Relaxed structures from a DFT study of Zn on In's site at the coherent twin boundary on (111) in InAs (F-43m)

They can include metastable forms and reference structures, such as a clean host or a free molecule. Learned potentials proposed many of the starting structures, and made any amorphous part.

A guest at one site (As120In119Zn, charge -1), relaxed in r2SCAN:
240
Lattice="12.9594 -7.4821 0 0 14.9643 0 0 0 35.287" pbc="T T T"
In 6.48 -3.74 0.008
In 10.805 -3.744 0.017
In 0.002 0.001 0.017
In 4.318 0.001 0.018
In 8.639 0 0.007
In 2.16 3.739 0.017
In 6.475 3.738 0.017
In 10.8 3.742 0.007
In 0.001 7.482 0.008
In 4.32 7.482 0.007
In 8.64 7.482 0.007
In 2.16 11.229 0.017
As 6.479 -3.739 2.647
As 8.638 0 2.647
As 10.801 3.743 2.647
As 0.001 7.481 2.648
As 4.319 7.481 2.647
As 8.642 7.482 2.647
As 10.814 -3.749 2.658
As 0.01 0.006 2.653
As 4.31 0.006 2.654
As 2.16 3.73 2.654
As 6.466 3.733 2.658
As 2.16 11.24 2.658
In 8.643 -4.984 3.529
In 10.798 -1.25 3.529
In 6.47 -1.241 3.531
In 8.638 2.498 3.529
In 2.161 6.224 3.531
In 6.482 6.232 3.529
In 10.81 6.241 3.531
In 0.005 9.977 3.529
In 4.316 9.977 3.53
In 2.16 -1.236 3.591
In 0.009 2.489 3.591
In 4.312 2.49 3.591
As 8.656 -4.994 6.17
As 10.814 -1.256 6.17
As 6.472 -1.242 6.17
As 2.16 -1.099 6.216
As 0.129 2.42 6.217
As 4.193 2.421 6.216
As 8.625 2.487 6.17
As 2.16 6.226 6.17
As 6.466 6.226 6.17
As 10.808 6.24 6.17
As 0.002 9.994 6.17
As 4.319 9.994 6.17
In 10.859 -6.211 7.025
In 4.271 -2.454 7.025
In 8.637 -2.491 7.036
Zn 2.162 1.248 7.046
In 10.801 1.248 7.041
In 6.422 1.271 7.026
In 0.01 4.926 7.025
In 4.311 4.926 7.026
In 8.644 4.991 7.036
In 2.161 8.725 7.036
In 6.481 8.73 7.041
In 0.051 12.51 7.026
As 2.16 1.247 9.546
As 10.811 -6.229 9.69
As 4.309 -2.487 9.69
As 8.638 -2.493 9.695
As 10.8 1.247 9.699
As 6.469 1.254 9.69
As 0.001 4.975 9.69
As 4.32 4.975 9.69
As 8.641 4.989 9.695
As 2.16 8.728 9.695
As 6.48 8.73 9.699
As 0.011 12.477 9.69
In 2.16 -1.188 10.543
In 0.051 2.465 10.543
In 4.269 2.465 10.543
In 8.649 -4.991 10.564
In 10.807 -1.254 10.564
In 6.472 -1.242 10.557
In 8.63 2.491 10.564
In 2.16 6.226 10.557
In 6.472 6.229 10.564
In 10.807 6.24 10.556
In 0.002 9.986 10.564
In 4.318 9.986 10.564
As 8.641 -4.988 13.216
As 2.161 -1.24 13.202
As 6.477 -1.245 13.212
As 10.801 -1.247 13.216
As 0.006 2.491 13.202
As 4.315 2.491 13.202
As 8.639 2.494 13.216
As 2.16 6.232 13.212
As 6.48 6.235 13.216
As 10.803 6.237 13.212
As 0.001 9.977 13.216
As 4.32 9.977 13.216
In 6.48 -3.738 14.091
In 10.808 -3.746 14.085
In 0.005 0.003 14.092
In 4.316 0.003 14.092
In 8.638 -0.002 14.091
In 2.16 3.736 14.092
In 6.472 3.737 14.085
In 10.799 3.744 14.091
In 0.003 7.481 14.091
In 4.318 7.481 14.091
In 8.642 7.481 14.091
In 2.16 11.232 14.085
As 6.48 -3.741 16.743
As 10.802 -3.742 16.739
As 0 0 16.744
As 4.32 0 16.745
As 8.64 0 16.743
As 2.16 3.741 16.745
As 6.478 3.74 16.739
As 10.8 3.741 16.743
As 0.001 7.482 16.743
As 4.32 7.482 16.743
As 8.64 7.482 16.743
As 2.16 11.225 16.739
In 10.8 -6.235 17.624
In 4.319 -2.494 17.624
In 8.642 -2.495 17.622
In 2.16 1.247 17.625
In 6.479 1.247 17.624
In 10.8 1.247 17.623
In 0 4.987 17.624
In 4.32 4.987 17.624
In 8.638 4.987 17.622
In 2.16 8.731 17.622
In 6.48 8.729 17.623
In 0.001 12.47 17.624
As 10.799 -6.235 20.275
As 4.32 -2.495 20.275
As 8.64 -2.495 20.273
As 2.16 1.247 20.275
As 6.48 1.247 20.274
As 10.8 1.247 20.274
As 0 4.988 20.275
As 4.32 4.988 20.274
As 8.639 4.987 20.273
As 2.16 8.729 20.273
As 6.48 8.729 20.274
As 0 12.47 20.274
In 8.639 -4.989 21.157
In 2.16 -1.248 21.157
In 6.48 -1.248 21.156
In 10.799 -1.247 21.157
In 0 2.494 21.157
In 4.32 2.494 21.157
In 8.64 2.493 21.157
In 2.16 6.235 21.156
In 6.48 6.235 21.157
In 10.799 6.234 21.156
In 0 9.975 21.157
In 4.32 9.975 21.157
As 8.639 -4.989 23.804
As 2.16 -1.248 23.804
As 6.48 -1.248 23.803
As 10.799 -1.247 23.804
As 0 2.493 23.804
As 4.32 2.493 23.804
As 8.64 2.493 23.804
As 2.16 6.235 23.803
As 6.48 6.235 23.804
As 10.799 6.234 23.803
As 0 9.975 23.804
As 4.32 9.975 23.804
In 6.479 -3.742 24.694
In 10.799 -3.742 24.694
In -0.001 -0.001 24.694
In 4.32 -0.001 24.694
In 8.639 -0.001 24.694
In 2.159 3.741 24.694
In 6.479 3.74 24.694
In 10.799 3.74 24.694
In 0 7.481 24.694
In 4.319 7.481 24.694
In 8.639 7.481 24.694
In 2.159 11.222 24.694
As 6.48 -3.741 27.349
As 10.8 -3.741 27.348
As 0 -0.001 27.349
As 4.32 -0.001 27.349
As 8.64 0 27.349
As 2.16 3.741 27.349
As 6.48 3.741 27.348
As 10.8 3.741 27.349
As 0 7.482 27.349
As 4.32 7.482 27.349
As 8.64 7.482 27.349
As 2.16 11.223 27.348
In 8.64 -4.988 28.235
In 2.16 -1.247 28.235
In 6.48 -1.247 28.236
In 10.8 -1.247 28.235
In 0 2.494 28.235
In 4.32 2.494 28.235
In 8.64 2.494 28.235
In 2.16 6.235 28.236
In 6.48 6.235 28.235
In 10.8 6.235 28.236
In 0 9.976 28.235
In 4.32 9.976 28.235
As 8.64 -4.989 30.878
As 2.16 -1.247 30.877
As 6.48 -1.248 30.88
As 10.8 -1.248 30.878
As 0 2.494 30.877
As 4.319 2.494 30.877
As 8.639 2.494 30.878
As 2.16 6.236 30.879
As 6.479 6.234 30.878
As 10.798 6.234 30.879
As 0 9.976 30.878
As 4.319 9.976 30.878
In 10.8 -6.235 31.767
In 4.32 -2.494 31.767
In 8.641 -2.495 31.768
In 2.16 1.247 31.767
In 6.479 1.247 31.767
In 10.8 1.247 31.764
In 0 4.987 31.767
In 4.32 4.987 31.767
In 8.638 4.987 31.768
In 2.16 8.731 31.768
In 6.48 8.729 31.764
In 0 12.471 31.767
As 10.801 -6.236 34.408
As 4.32 -2.492 34.408
As 8.644 -2.496 34.41
As 2.16 1.247 34.407
As 6.478 1.246 34.408
As 10.799 1.247 34.406
As 0.002 4.987 34.408
As 4.318 4.987 34.408
As 8.635 4.986 34.41
As 2.16 8.734 34.41
As 6.48 8.729 34.406
As 0 12.472 34.408

A guest at one site (As120In119Zn, charge -1), relaxed in r2SCAN:
240
Lattice="12.9594 -7.4821 0 0 14.9643 0 0 0 35.287" pbc="T T T"
In 6.48 -3.74 0.007
In 10.801 -3.742 0.007
In 0.001 0 0.006
In 4.32 -0.001 0.005
In 8.64 0 0.006
In 2.16 3.742 0.005
In 6.481 3.742 0.005
In 10.799 3.74 0.007
In 0.001 7.482 0.007
In 4.32 7.482 0.006
In 8.639 7.482 0.007
In 2.16 11.225 0.007
As 6.48 -3.737 2.649
As 10.803 -3.743 2.649
As 0.001 0 2.647
As 4.32 0.002 2.645
As 8.64 0 2.647
As 2.162 3.74 2.645
As 6.479 3.74 2.645
As 10.797 3.739 2.649
As 0.004 7.48 2.649
As 4.32 7.482 2.647
As 8.636 7.48 2.649
As 2.16 11.227 2.649
In 8.64 -4.988 3.534
In 2.162 -1.242 3.542
In 6.479 -1.242 3.542
In 10.801 -1.247 3.533
In 0.006 2.493 3.542
In 4.321 2.494 3.541
In 8.635 2.493 3.542
In 2.164 6.232 3.542
In 6.477 6.232 3.542
In 10.8 6.235 3.534
In 0.001 9.976 3.534
In 4.321 9.977 3.533
As 8.64 -4.988 6.174
As 2.163 -1.232 6.181
As 6.479 -1.232 6.181
As 10.802 -1.248 6.172
As 0.014 2.489 6.181
As 4.32 2.494 6.171
As 8.627 2.489 6.181
As 2.172 6.226 6.181
As 6.469 6.226 6.181
As 10.799 6.235 6.172
As 0.001 9.976 6.174
As 4.321 9.978 6.172
In 10.806 -6.232 7.06
In 4.321 -2.49 7.065
In 8.636 -2.49 7.06
In 10.795 1.25 7.06
In 2.176 1.256 7.12
In 6.466 1.256 7.12
In 0.004 4.987 7.066
In 4.321 4.972 7.12
In 8.638 4.987 7.065
In 2.162 8.724 7.06
In 6.48 8.724 7.06
In 0.006 12.474 7.06
As 10.814 -6.23 9.711
As 4.32 -2.482 9.714
As 8.628 -2.484 9.711
As 10.785 1.252 9.711
As 0.01 4.982 9.714
As 8.63 4.982 9.714
As 2.163 8.714 9.711
As 6.477 8.714 9.711
As 0.012 12.48 9.711
As 2.288 1.321 9.756
As 6.352 1.321 9.756
As 4.32 4.84 9.756
In 8.639 -4.988 10.575
In 10.806 -1.251 10.572
In 2.166 -1.183 10.561
In 6.473 -1.183 10.56
In 0.058 2.467 10.56
Zn 4.32 2.493 10.582
In 8.581 2.467 10.56
In 2.212 6.198 10.561
In 6.427 6.198 10.56
In 10.793 6.231 10.572
In 0 9.976 10.575
In 4.32 9.983 10.572
As 4.32 2.494 13.068
As 8.64 -4.988 13.222
As 2.169 -1.239 13.215
As 6.471 -1.239 13.214
As 10.798 -1.246 13.222
As 0.012 2.498 13.214
As 8.629 2.498 13.215
As 2.163 6.223 13.215
As 6.478 6.223 13.215
As 10.802 6.236 13.222
As 0 9.976 13.222
As 4.32 9.974 13.222
In 6.478 -3.731 14.087
In 10.809 -3.745 14.087
In 0.008 0.004 14.088
In 8.632 0.004 14.088
In 4.32 0.059 14.064
In 2.211 3.711 14.064
In 6.428 3.711 14.065
In 10.79 3.737 14.087
In 0.008 7.475 14.087
In 4.32 7.473 14.088
In 8.631 7.475 14.087
In 2.161 11.233 14.087
As 6.48 -3.74 16.741
As 10.801 -3.742 16.741
As 0.002 0.001 16.742
As 4.32 0.006 16.725
As 8.637 0.001 16.742
As 2.165 3.738 16.725
As 6.474 3.738 16.725
As 10.799 3.74 16.741
As 0.001 7.481 16.741
As 4.32 7.479 16.742
As 8.639 7.481 16.741
As 2.16 11.224 16.741
In 4.319 -2.485 17.61
In 8.64 -2.493 17.618
In 2.165 1.25 17.617
In 6.474 1.25 17.617
In 10.798 1.245 17.618
In 0.008 4.983 17.61
In 4.319 4.982 17.617
In 8.631 4.983 17.61
In 2.161 8.729 17.618
In 6.478 8.729 17.618
In 10.8 8.727 17.618
In -0.001 12.471 17.618
As 10.799 -6.236 20.271
As 4.319 -2.492 20.265
As 8.64 -2.494 20.271
As 2.16 1.247 20.27
As 6.479 1.247 20.27
As 10.799 1.246 20.271
As 0.002 4.987 20.265
As 4.319 4.987 20.27
As 8.637 4.987 20.265
As 2.16 8.729 20.271
As 6.479 8.729 20.271
As -0.001 12.47 20.271
In 2.16 -1.247 21.15
In 6.478 -1.247 21.15
In 10.801 -1.249 21.148
In 0 2.494 21.15
In 8.638 2.494 21.15
In 2.159 6.234 21.15
In 6.479 6.234 21.15
In 10.797 6.233 21.148
In 4.319 9.978 21.148
In 8.639 -4.989 21.151
In 4.319 2.494 21.152
In -0.001 9.976 21.151
As 8.639 -4.988 23.8
As 2.16 -1.248 23.799
As 6.479 -1.248 23.799
As 10.8 -1.248 23.798
As -0.001 2.494 23.799
As 4.319 2.494 23.801
As 8.639 2.494 23.799
As 2.159 6.235 23.799
As 6.479 6.235 23.799
As 10.798 6.234 23.798
As -0.001 9.976 23.8
As 4.319 9.977 23.798
In 6.479 -3.742 24.688
In 10.799 -3.742 24.688
In 4.319 -0.001 24.688
In 8.639 -0.001 24.686
In 2.159 3.741 24.688
In 6.479 3.741 24.688
In 10.798 3.741 24.688
In -0.001 7.481 24.688
In 4.319 7.482 24.686
In 8.639 7.481 24.688
In 12.958 7.481 24.686
In 2.159 11.223 24.688
As 6.479 -3.741 27.345
As 10.799 -3.741 27.345
As 0 0 27.344
As 4.319 0 27.345
As 8.639 0 27.344
As 2.159 3.741 27.345
As 6.48 3.741 27.345
As 10.799 3.741 27.345
As 0 7.482 27.345
As 4.32 7.482 27.344
As 8.639 7.482 27.345
As 2.16 11.223 27.345
In 8.64 -4.988 28.229
In 2.16 -1.247 28.229
In 6.48 -1.247 28.229
In 10.799 -1.247 28.229
In 0 2.494 28.229
In 4.32 2.494 28.228
In 8.64 2.494 28.229
In 2.16 6.236 28.229
In 6.48 6.236 28.229
In 10.8 6.235 28.229
In 0 9.976 28.229
In 4.32 9.976 28.229
As 8.639 -4.988 30.874
As 2.159 -1.247 30.874
As 6.48 -1.247 30.874
As 10.799 -1.247 30.874
As -0.001 2.494 30.874
As 4.319 2.494 30.873
As 8.64 2.494 30.874
As 2.159 6.235 30.874
As 6.479 6.235 30.874
As 10.8 6.235 30.874
As 0 9.976 30.874
As 4.319 9.976 30.874
In 10.799 -6.235 31.761
In 4.32 -2.494 31.76
In 8.64 -2.494 31.761
In 2.16 1.247 31.76
In 6.48 1.247 31.76
In 10.8 1.247 31.761
In 0 4.988 31.76
In 4.32 4.988 31.76
In 8.64 4.988 31.76
In 2.16 8.729 31.761
In 6.48 8.729 31.761
In 0 12.47 31.761
As 10.799 -6.236 34.405
As 4.32 -2.495 34.403
As 8.64 -2.494 34.405
As 2.16 1.247 34.403
As 6.48 1.247 34.404
As 10.8 1.246 34.405
As 0 4.988 34.403
As 4.32 4.988 34.403
As 8.64 4.988 34.403
As 2.16 8.73 34.405
As 6.48 8.73 34.405
As -0.001 12.47 34.405

A guest at one site (As120In119Zn, charge -1), relaxed in r2SCAN:
240
Lattice="12.9594 -7.4821 0 0 14.9643 0 0 0 35.287" pbc="T T T"
In 10.805 -3.739 0.004
In 0.014 0.004 0.006
In 8.632 0.004 0.005
In 10.8 3.743 0.004
In 0.002 7.477 0.003
In 4.323 7.468 0.006
In 8.645 7.477 0.004
In 2.167 11.222 0.003
In 6.479 11.222 0.003
In 4.323 0.008 0.064
In 2.172 3.734 0.065
In 6.474 3.734 0.065
As 6.481 -3.728 2.645
As 10.817 -3.749 2.646
As 0.012 0.003 2.647
As 8.633 0.004 2.646
As 10.788 3.733 2.646
As 0.016 7.47 2.646
As 4.323 7.468 2.646
As 8.629 7.47 2.646
As 2.165 11.236 2.645
As 4.323 0.145 2.691
As 2.291 3.664 2.692
As 6.354 3.664 2.692
In 8.643 -4.99 3.51
In 2.214 -1.212 3.495
In 6.432 -1.211 3.495
In 10.797 -1.245 3.506
In 0.061 2.518 3.495
Zn 4.323 2.491 3.515
In 8.584 2.518 3.496
In 2.171 6.169 3.495
In 6.476 6.169 3.496
In 10.808 6.236 3.506
In 0.003 9.974 3.51
In 4.323 9.967 3.505
As 4.322 2.493 6.002
As 2.163 -1.237 6.149
As 6.481 -1.237 6.149
As 0.013 2.488 6.149
As 8.631 2.488 6.15
As 2.171 6.226 6.149
As 6.473 6.226 6.15
As 8.642 -4.989 6.158
As 10.803 -1.249 6.155
As 10.8 6.233 6.155
As 0.003 9.975 6.158
As 4.322 9.976 6.154
In 10.811 -6.233 7.029
In 4.322 -2.486 7.025
In 8.635 -2.488 7.028
In 10.793 1.249 7.029
In 2.214 1.275 7.004
In 6.431 1.276 7.005
In 4.322 4.927 7.005
In 0.01 4.982 7.026
In 8.634 4.982 7.026
In 2.165 8.718 7.029
In 6.48 8.718 7.028
In 0.01 12.475 7.029
As 10.802 -6.234 9.691
As 4.32 -2.495 9.688
As 8.637 -2.493 9.691
As 10.797 1.248 9.691
As 2.167 1.251 9.675
As 6.473 1.251 9.675
As -0.001 4.988 9.689
As 4.32 4.98 9.675
As 8.64 4.988 9.689
As 2.16 8.726 9.691
As 6.48 8.726 9.691
As 0.002 12.471 9.691
In 8.639 -4.989 10.566
In 2.163 -1.24 10.561
In 6.476 -1.24 10.561
In 10.799 -1.248 10.566
In 0.008 2.492 10.561
In 4.319 2.493 10.571
In 8.631 2.492 10.561
In 2.165 6.228 10.561
In 6.474 6.228 10.561
In 10.799 6.234 10.567
In 0 9.976 10.566
In 4.319 9.976 10.566
As 8.639 -4.987 13.217
As 2.159 -1.244 13.214
As 6.478 -1.244 13.214
As 10.798 -1.246 13.217
As 0.001 2.494 13.214
As 4.319 2.495 13.221
As 8.637 2.494 13.214
As 12.958 2.495 13.217
As 2.16 6.235 13.214
As 6.477 6.235 13.214
As 10.798 6.236 13.218
As 4.319 9.977 13.217
In 6.478 -3.739 14.095
In 10.8 -3.741 14.096
In -0.001 0.001 14.097
In 4.319 0.001 14.098
In 8.637 0.001 14.097
In 2.158 3.742 14.098
In 6.478 3.742 14.098
In 10.796 3.741 14.096
In 0 7.482 14.096
In 4.318 7.482 14.096
In 8.637 7.482 14.096
In 2.158 11.226 14.095
As 12.957 -7.481 16.747
As 6.477 -3.739 16.746
As 10.798 -3.74 16.746
As 4.318 0.001 16.748
As 8.637 0.002 16.747
As 12.958 0.001 16.746
As 2.157 3.743 16.748
As 6.478 3.743 16.748
As 10.797 3.742 16.747
As 4.317 7.484 16.747
As 8.637 7.484 16.747
As 2.158 11.226 16.746
In 10.797 -6.234 17.63
In 4.317 -2.493 17.63
In 8.637 -2.493 17.629
In 12.957 -2.493 17.631
In 2.157 1.249 17.63
In 6.477 1.248 17.63
In 10.797 1.248 17.63
In 4.317 4.99 17.63
In 8.637 4.99 17.631
In 12.956 4.989 17.63
In 2.157 8.731 17.629
In 6.477 8.731 17.629
As 10.797 -6.233 20.278
As 4.317 -2.492 20.278
As 8.637 -2.492 20.278
As 12.957 -2.492 20.279
As 2.157 1.249 20.278
As 6.477 1.249 20.278
As 10.797 1.249 20.278
As 4.317 4.991 20.278
As 8.637 4.99 20.279
As 12.957 4.99 20.278
As 2.157 8.732 20.278
As 6.477 8.732 20.278
In 8.637 -4.986 21.163
In 12.956 -4.986 21.163
In 2.157 -1.245 21.163
In 6.477 -1.245 21.162
In 10.796 -1.245 21.163
In 4.317 2.496 21.162
In 8.637 2.495 21.163
In 12.956 2.496 21.163
In 2.157 6.237 21.163
In 6.477 6.238 21.163
In 10.797 6.237 21.163
In 4.317 9.978 21.162
As 8.638 -4.986 23.808
As 12.957 -4.987 23.808
As 2.158 -1.245 23.807
As 6.478 -1.245 23.807
As 10.797 -1.245 23.808
As 4.318 2.496 23.807
As 8.638 2.495 23.808
As 12.957 2.496 23.808
As 2.158 6.237 23.807
As 6.477 6.237 23.808
As 10.797 6.237 23.808
As 4.318 9.978 23.807
In 12.957 -7.481 24.701
In 6.477 -3.739 24.699
In 10.797 -3.74 24.7
In 4.317 0.002 24.699
In 8.637 0.001 24.701
In 12.957 0.001 24.7
In 2.157 3.743 24.699
In 6.477 3.743 24.699
In 10.797 3.743 24.7
In 4.317 7.485 24.701
In 8.637 7.483 24.7
In 2.157 11.225 24.7
As 6.48 -3.74 27.352
As 10.8 -3.74 27.352
As -0.001 0 27.354
As 4.32 0.001 27.351
As 8.641 0 27.354
As 2.16 3.742 27.351
As 6.48 3.742 27.352
As 10.799 3.742 27.353
As 0.001 7.483 27.352
As 4.32 7.483 27.354
As 8.639 7.482 27.352
As 2.16 11.224 27.352
In 8.64 -4.987 28.239
In 2.161 -1.246 28.241
In 6.48 -1.246 28.241
In 10.801 -1.247 28.242
In 0.001 2.495 28.241
In 4.32 2.495 28.24
In 8.64 2.495 28.241
In 2.161 6.235 28.241
In 6.48 6.235 28.241
In 10.799 6.235 28.243
In 0.001 9.977 28.239
In 4.32 9.978 28.242
As 8.641 -4.989 30.88
As 2.162 -1.246 30.882
As 6.481 -1.246 30.881
As 10.805 -1.25 30.884
As 0.003 2.492 30.882
As 4.321 2.493 30.88
As 8.639 2.492 30.882
As 2.163 6.233 30.882
As 6.48 6.233 30.882
As 10.797 6.232 30.884
As 0.002 9.975 30.88
As 4.322 9.98 30.883
In 10.802 -6.236 31.768
In 4.322 -2.49 31.777
In 8.642 -2.494 31.768
In 2.164 1.247 31.777
In 6.48 1.247 31.777
In 10.801 1.246 31.768
In 0.007 4.985 31.777
In 4.322 4.985 31.777
In 8.637 4.985 31.778
In 2.163 8.728 31.768
In 6.481 8.728 31.768
In 0.002 12.47 31.768
As 10.804 -6.237 34.408
As 4.323 -2.48 34.418
As 8.642 -2.494 34.408
As 10.801 1.245 34.408
As 2.172 1.251 34.413
As 6.473 1.25 34.414
As 0.017 4.978 34.418
As 4.322 4.974 34.414
As 8.628 4.978 34.419
As 2.164 8.725 34.408
As 6.482 8.726 34.408
As 0.004 12.47 34.409

A guest at one site (As120In119Zn, charge -1), relaxed in r2SCAN:
240
Lattice="12.9594 -7.4821 0 0 14.9643 0 0 0 35.287" pbc="T T T"
In 6.48 -3.741 0.001
In 10.8 -3.741 0
In 0 0 0
In 4.32 0 0
In 8.64 0 0.002
In 2.16 3.741 0
In 6.48 3.741 0.001
In 10.8 3.741 0
In 0 7.482 0.001
In 4.32 7.482 0.002
In 8.64 7.482 0
In 2.16 11.223 0
As 6.48 -3.741 2.645
As 10.8 -3.741 2.644
As 0 0 2.643
As 4.32 0 2.644
As 8.64 0 2.647
As 2.16 3.741 2.644
As 6.48 3.741 2.645
As 10.8 3.741 2.644
As 0 7.482 2.645
As 4.32 7.482 2.647
As 8.64 7.482 2.644
As 2.16 11.223 2.644
In 8.641 -4.988 3.533
In 2.16 -1.247 3.533
In 6.479 -1.247 3.534
In 10.801 -1.247 3.534
In 0.001 2.494 3.533
In 4.32 2.494 3.533
In 8.64 2.495 3.534
In 2.16 6.235 3.534
In 6.481 6.235 3.534
In 10.8 6.236 3.533
In 0.001 9.977 3.533
In 4.32 9.977 3.534
As 8.642 -4.989 6.173
As 2.158 -1.245 6.172
As 6.477 -1.248 6.174
As 10.802 -1.249 6.174
As 0 2.492 6.172
As 4.318 2.493 6.173
As 8.641 2.497 6.174
As 2.158 6.233 6.174
As 6.483 6.234 6.174
As 10.802 6.237 6.172
As 0 9.979 6.173
As 4.32 9.979 6.174
In 10.802 -6.236 7.075
In 4.315 -2.49 7.074
In 8.64 -2.494 7.065
In 2.159 1.247 7.075
In 6.481 1.248 7.065
In 10.801 1.247 7.065
In 0.001 4.982 7.074
In 4.321 4.988 7.065
In 8.646 4.992 7.074
In 2.16 8.729 7.065
In 6.481 8.73 7.065
In 0.001 12.473 7.075
As 10.809 -6.241 9.719
As 4.306 -2.486 9.724
As 8.64 -2.496 9.714
As 2.151 1.241 9.719
As 6.478 1.247 9.714
As 10.801 1.249 9.714
As 0 4.972 9.723
As 4.319 4.986 9.714
As 8.654 4.996 9.724
As 2.159 8.731 9.714
As 6.482 8.729 9.714
As 0 12.481 9.719
In 8.65 -4.994 10.598
In 6.477 -1.251 10.595
In 10.804 -1.248 10.595
In 4.31 2.488 10.598
In 8.638 2.498 10.595
In 2.155 6.234 10.595
In 6.482 6.231 10.595
In 0 9.988 10.598
In 4.322 9.98 10.595
In 2.151 -1.242 10.657
In 0 2.483 10.657
In 10.808 6.24 10.657
As 8.65 -4.994 13.238
As 10.802 -1.263 13.236
As 6.465 -1.241 13.236
As 4.31 2.488 13.238
As 8.652 2.504 13.236
As 2.158 6.219 13.236
As 6.495 6.241 13.236
As 0 9.988 13.238
As 4.307 9.986 13.236
As 2.032 -1.173 13.283
As 0 2.347 13.283
As 10.928 6.309 13.283
In 10.851 -3.779 14.087
In 6.486 -3.745 14.097
Zn 0 0 14.105
In 4.261 -0.026 14.086
In 8.639 0 14.1
In 2.109 3.703 14.086
In 6.474 3.738 14.097
In 10.806 3.804 14.087
In 0 7.489 14.097
In 4.32 7.482 14.1
In 8.698 7.456 14.087
In 2.153 11.286 14.087
As 0 0 16.593
As 10.801 -3.753 16.741
As 6.478 -3.74 16.748
As 4.309 0.004 16.741
As 8.639 0 16.749
As 2.158 3.73 16.741
As 6.481 3.742 16.747
As 10.808 3.748 16.741
As 0 7.48 16.747
As 4.32 7.482 16.749
As 8.65 7.486 16.741
As 2.151 11.231 16.742
In 10.85 -6.265 17.591
In 4.312 -2.49 17.614
In 8.647 -2.501 17.615
In 2.108 1.217 17.591
In 6.47 1.243 17.615
In 10.801 1.257 17.615
In -0.001 4.979 17.614
In 4.311 4.981 17.614
In 8.647 4.992 17.614
In 2.158 8.739 17.615
In 6.489 8.725 17.615
In -0.001 12.529 17.591
As 10.804 -6.239 20.251
As 4.317 -2.493 20.269
As 8.64 -2.495 20.268
As 2.154 1.244 20.252
As 6.478 1.246 20.268
As 10.799 1.248 20.268
As 0 4.985 20.269
As 4.318 4.987 20.268
As 8.641 4.989 20.269
As 2.159 8.73 20.268
As 6.48 8.728 20.268
As 0 12.476 20.252
In 8.647 -4.993 21.137
In 2.154 -1.245 21.143
In 6.478 -1.249 21.145
In 10.8 -1.248 21.145
In -0.001 2.487 21.143
In 4.311 2.489 21.137
In 8.638 2.495 21.145
In 2.157 6.234 21.145
In 6.48 6.233 21.145
In 10.804 6.238 21.143
In -0.001 9.985 21.137
In 4.32 9.977 21.145
As 8.641 -4.99 23.791
As 2.159 -1.247 23.795
As 6.479 -1.248 23.796
As 10.799 -1.247 23.796
As -0.001 2.493 23.795
As 4.317 2.492 23.791
As 8.639 2.494 23.796
As 2.159 6.235 23.796
As 6.479 6.234 23.796
As 10.799 6.235 23.795
As -0.001 9.978 23.791
As 4.319 9.976 23.796
In 6.481 -3.743 24.679
In 10.799 -3.742 24.681
In -0.001 -0.001 24.682
In 4.318 -0.001 24.681
In 8.638 -0.001 24.681
In 2.158 3.74 24.681
In 6.476 3.739 24.679
In 10.799 3.741 24.681
In -0.001 7.484 24.679
In 4.319 7.481 24.681
In 8.639 7.481 24.681
In 2.158 11.223 24.681
As 6.48 -3.742 27.339
As 10.799 -3.741 27.34
As 0 0 27.342
As 4.32 0 27.34
As 8.639 0 27.341
As 2.16 3.741 27.34
As 6.479 3.74 27.339
As 10.799 3.741 27.34
As 0 7.483 27.339
As 4.319 7.482 27.341
As 8.639 7.482 27.34
As 2.16 11.223 27.34
In 8.64 -4.988 28.223
In 2.16 -1.247 28.223
In 6.48 -1.247 28.222
In 10.8 -1.247 28.222
In 0 2.494 28.223
In 4.32 2.494 28.223
In 8.639 2.494 28.222
In 2.159 6.235 28.222
In 6.48 6.235 28.222
In 10.799 6.235 28.223
In 0 9.976 28.223
In 4.32 9.976 28.222
As 8.639 -4.988 30.87
As 2.16 -1.247 30.87
As 6.479 -1.247 30.87
As 10.799 -1.247 30.87
As 0 2.494 30.87
As 4.319 2.494 30.87
As 8.639 2.494 30.869
As 2.159 6.235 30.869
As 6.479 6.235 30.87
As 10.799 6.235 30.87
As 0 9.976 30.87
As 4.319 9.976 30.869
In 10.799 -6.235 31.754
In 4.32 -2.494 31.754
In 8.64 -2.494 31.754
In 2.16 1.247 31.754
In 6.48 1.247 31.754
In 10.799 1.247 31.755
In 0 4.988 31.754
In 4.32 4.988 31.754
In 8.639 4.988 31.754
In 2.16 8.729 31.754
In 6.479 8.729 31.755
In 0 12.47 31.754
As 10.799 -6.235 34.4
As 4.32 -2.494 34.4
As 8.639 -2.494 34.401
As 2.16 1.247 34.4
As 6.48 1.247 34.401
As 10.799 1.247 34.401
As 0 4.988 34.4
As 4.32 4.988 34.401
As 8.639 4.988 34.4
As 2.16 8.729 34.401
As 6.479 8.729 34.401
As 0 12.47 34.4
